Relaxed structures from a DFT study of these cases:
- an In vacancy near the interface of amorphous Al2O3 on amorphous In3GaZn2O8
- an In vacancy with added 3 H near the interface of amorphous Al2O3 on amorphous In3GaZn2O8

They can include metastable forms and reference structures, such as a clean host or a free molecule. Learned potentials proposed many of the starting structures, and made any amorphous part.

A periodic cell (Al52Ga10H3In29O158Zn20, charge +1, net moment 1 μB), relaxed in HSE06:
272
Lattice="11 0 0 0 11 0 0 0 26.1985" pbc="T T T"
O 0.315 10.058 0.208
O 7.528 9.468 0.251
In 8.249 3.524 0.379
In 2.581 3.779 0.646
O 5.539 7.181 0.61
Zn 6.897 0.225 0.789
Zn 3.582 0.357 0.764
O 9.228 5.178 1.027
Ga 5.744 5.302 1.04
O 5.987 3.212 1.141
In 3.475 7.478 1.09
O 1.32 7.715 1.139
In 9.377 9.099 1.069
O 3.872 5.237 1.415
In 0.088 6.026 1.403
Zn 0.071 2.451 1.589
O 9.204 2.267 1.694
O 3.275 9.689 1.744
O 3.309 2.059 1.911
Zn 1.339 9.704 1.937
O 1.056 4.001 2.275
O 5.854 0.143 2.442
O 9.462 7.505 2.408
O 0.881 0.819 2.537
O 8.865 10.508 2.576
Zn 8.457 5.748 2.716
In 5.358 2.15 2.774
O 6.515 5.677 2.772
O 3.937 7.292 3.146
Ga 10.351 0.124 3.446
Zn 4.156 5.207 3.411
Ga 2.348 1.559 3.455
Zn 8.899 2.749 3.513
O 0.582 6.53 3.615
O 0.26 9.471 3.628
In 4.288 9.477 3.564
O 7.181 2.01 3.912
O 9.448 4.528 4.02
Ga 10.215 7.761 4.109
In 7.281 10.726 4.123
O 4.724 3.524 4.201
O 6.151 8.959 4.212
O 3.512 0.369 4.289
In 0.662 4.468 4.309
Zn 2.33 7.131 4.268
O 10.055 1.496 4.581
In 6.441 6.933 4.593
O 2.692 5.306 4.838
O 1.791 2.598 4.875
O 8.551 7.174 5.011
O 2.967 8.718 5.221
Zn 1.207 9.519 5.365
In 6.359 2.921 5.593
O 8.781 10.207 5.639
O 6.867 5.023 5.712
O 6.328 0.56 5.908
O 10.851 8.146 5.891
Zn 4.318 0.585 6.025
In 8.975 5.027 6.047
In 3.17 3.866 6.142
O 0.112 4.885 6.283
O 5.245 6.992 6.324
In 9.217 1.091 6.455
Zn 1.243 1.601 6.532
O 4.588 2.453 6.652
O 8.155 2.965 6.75
In 8.894 8.438 6.834
O 1.28 10.669 6.868
Zn 0.402 6.607 7.042
In 3.896 8.279 7.094
Zn 5.868 5.474 7.354
O 10.676 1.983 7.511
O 9.364 6.468 7.626
O 4.395 10.331 7.577
O 2.18 2.89 7.725
O 1.811 7.778 7.862
In 6.502 10.841 7.862
O 7.216 8.863 8.035
O 4.243 4.781 8.233
Ga 0.991 9.489 8.215
O 8.396 0.587 8.365
In 4.05 2.652 8.732
O 10.248 9.204 8.817
O 5.973 1.672 8.941
In 7.82 2.772 8.851
O 6.899 4.815 8.964
In 0.419 3.019 9.095
Zn 8.717 5.601 9.239
O 4.349 8.102 9.2
O 9.497 3.838 9.686
In 4.021 10.201 9.743
Zn 2.38 7.564 9.816
In 6.528 8.179 9.842
O 1.914 9.688 9.819
O 3.3 1.136 9.973
In 9.352 0.07 10.117
In 5.024 5.232 10.185
O 10.919 1.334 10.354
O 1.847 3.758 10.395
O 8.603 7.208 10.376
Ga 10.229 8.075 10.351
O 6.001 10.108 10.528
O 0.635 6.955 10.64
Zn 1.565 0.457 10.671
O 8.015 1.647 10.843
O 4.683 3.283 10.774
Zn 6.009 1.65 10.944
O 3.253 6.283 11.09
O 6.125 6.661 11.18
O 9.909 9.546 11.514
Ga 3.022 2.802 11.577
In 1.374 5.293 11.835
In 9.247 2.909 11.865
H 3.607 6.724 11.874
Zn 7.947 6.34 12.063
O 3.544 9.986 12.114
O 2.145 1.324 12.334
H 5.78 7.689 12.288
O 10.841 3.968 12.425
O 7.965 4.506 12.574
O 5.38 1.227 12.691
Zn 5.575 10.315 12.683
O 2.872 4.128 12.849
O 5.657 8.365 13.008
O 10.04 1.39 13.31
Ga 9.867 9.022 13.298
O 8.529 7.724 13.364
Ga 0.861 1.429 13.62
H 4.329 7.776 13.617
O 0.551 8.348 13.747
In 2.377 9.379 13.731
O 0.836 5.67 13.977
O 3.434 7.523 13.963
Ga 5.896 2.057 14.205
O 5.686 3.9 14.236
Al 10.939 4.197 14.154
Al 7.529 4.215 14.264
Zn 3.872 4.535 14.334
O 7.707 2.414 14.455
In 7.041 8.426 14.631
O 6.36 10.392 14.623
O 1.317 10.937 14.596
O 0.925 2.874 14.749
O 9.417 9.944 14.84
O 9.412 4.5 14.996
Al 0.649 7.052 14.957
In 9.133 1.08 15.213
O 7.257 5.714 15.343
O 3.008 9.332 15.749
O 10.112 7.242 15.837
O 5.236 1.541 15.904
O 4.016 5.751 15.914
Al 3.588 7.6 15.925
Al 8.932 5.919 15.978
O 5.562 7.648 15.985
Al 6.135 0.021 16.244
O 1.875 6.842 16.171
O 2.985 3.504 16.306
Al 9.714 8.965 16.315
Al 1.789 10.508 16.306
Al 5.742 5.823 16.405
Al 1.206 2.635 16.517
O 8.024 8.48 16.624
O 10.362 2.056 16.686
Al 2.342 5.16 16.703
O 7.798 0.391 16.772
O 2.025 1.13 16.895
Al 4.517 2.833 16.949
O 0.614 4.307 17.039
O 0.249 9.693 16.951
O 5.717 4.152 17.213
Al 9.748 3.544 17.433
O 5.461 9.832 17.374
O 8.856 5.121 17.538
Al 6.497 8.261 17.509
O 8.013 2.86 17.852
O 3.794 7.746 17.874
O 6.594 6.387 17.969
Al 7.231 4.427 18.131
O 2.553 10.248 18.216
Al 7.879 1.198 18.342
Al 4.056 9.405 18.348
O 4.186 2.009 18.45
O 2.503 5.309 18.452
Al 2.515 1.132 18.722
Al 0.794 9.614 18.691
O 1.398 2.575 18.811
Al 2.664 6.958 18.977
Al 1.071 4.372 19.098
O 6.438 0.591 19.172
O 10.172 3.488 19.208
O 1.285 7.996 19.175
O 6.768 8.535 19.255
O 10.115 9.093 19.288
O 9.302 0.877 19.355
O 10.998 5.754 19.454
O 0.757 0.207 19.568
Al 10.859 1.847 19.551
Al 7.171 6.804 19.699
O 7.461 4.749 19.878
Al 10.621 7.44 19.921
Al 5.046 1.547 19.971
Al 9.396 5.044 19.97
O 8.882 6.811 20.031
O 4.489 9.376 20.137
Al 6.337 10.001 20.299
Al 9.444 10.36 20.27
O 3.319 0.89 20.402
O 3.397 6.789 20.561
O 1.807 4.325 20.906
O 5.891 6.403 20.88
O 5.871 2.85 20.968
O 7.933 10.219 21.067
O 0.413 1.908 21.282
Al 6.092 4.65 21.332
Al 4.79 7.783 21.3
O 5.532 0.384 21.392
Al 0.915 0.195 21.473
Al 3.753 10.492 21.485
O 9.797 4.647 21.644
O 0.109 7.435 21.631
O 2.037 9.833 21.553
Al 2.905 5.51 21.66
O 10.37 10.419 21.745
O 6.125 8.813 21.962
Al 1.339 3.107 22.09
O 4.322 4.585 22.224
Al 6.469 1.7 22.299
Al 1.656 8.164 22.393
Al 0.071 5.765 22.531
O 3.583 8.289 22.579
O 8.127 2.301 22.694
Al 7.514 9.589 22.656
O 7.14 4.86 22.835
O 1.846 6.319 22.81
O 2.72 2.418 23.016
Al 8.776 4.098 22.982
O 0.608 4.062 23.33
O 3.938 10.925 23.293
O 0.972 0.417 23.437
Al 10.403 10.002 23.436
Al 4.104 3.397 23.518
O 8.931 8.908 23.473
O 6.998 0.096 23.567
O 5.545 2.381 23.69
O 9.781 5.894 23.775
Al 2.604 0.859 23.879
O 0.695 8.807 23.862
O 4.965 6.461 24.082
Al 6.505 5.775 24.233
Al 4.098 7.925 24.207
Al 8.493 1.493 24.253
Al 5.373 10.821 24.336
Al 9.204 7.387 24.415
O 9.788 0.32 24.569
O 9.311 3.364 24.599
O 7.509 7.126 24.834
O 5.342 9.117 24.807
Al 0.045 3.837 24.957
O 3.985 3.394 25.301
O 2.777 8.06 25.348
Al 0.49 0.596 25.354
O 2.308 0.604 25.553
Al 5.66 2.591 25.591
O 6.569 4.631 25.582
Al 0.975 8.407 25.619
O 7.426 1.795 25.65
O 5.159 0.767 25.83
O 0.424 2.318 25.838
O 10.217 7.77 25.801
Al 6.502 8.221 25.807
O 0.993 4.926 25.976
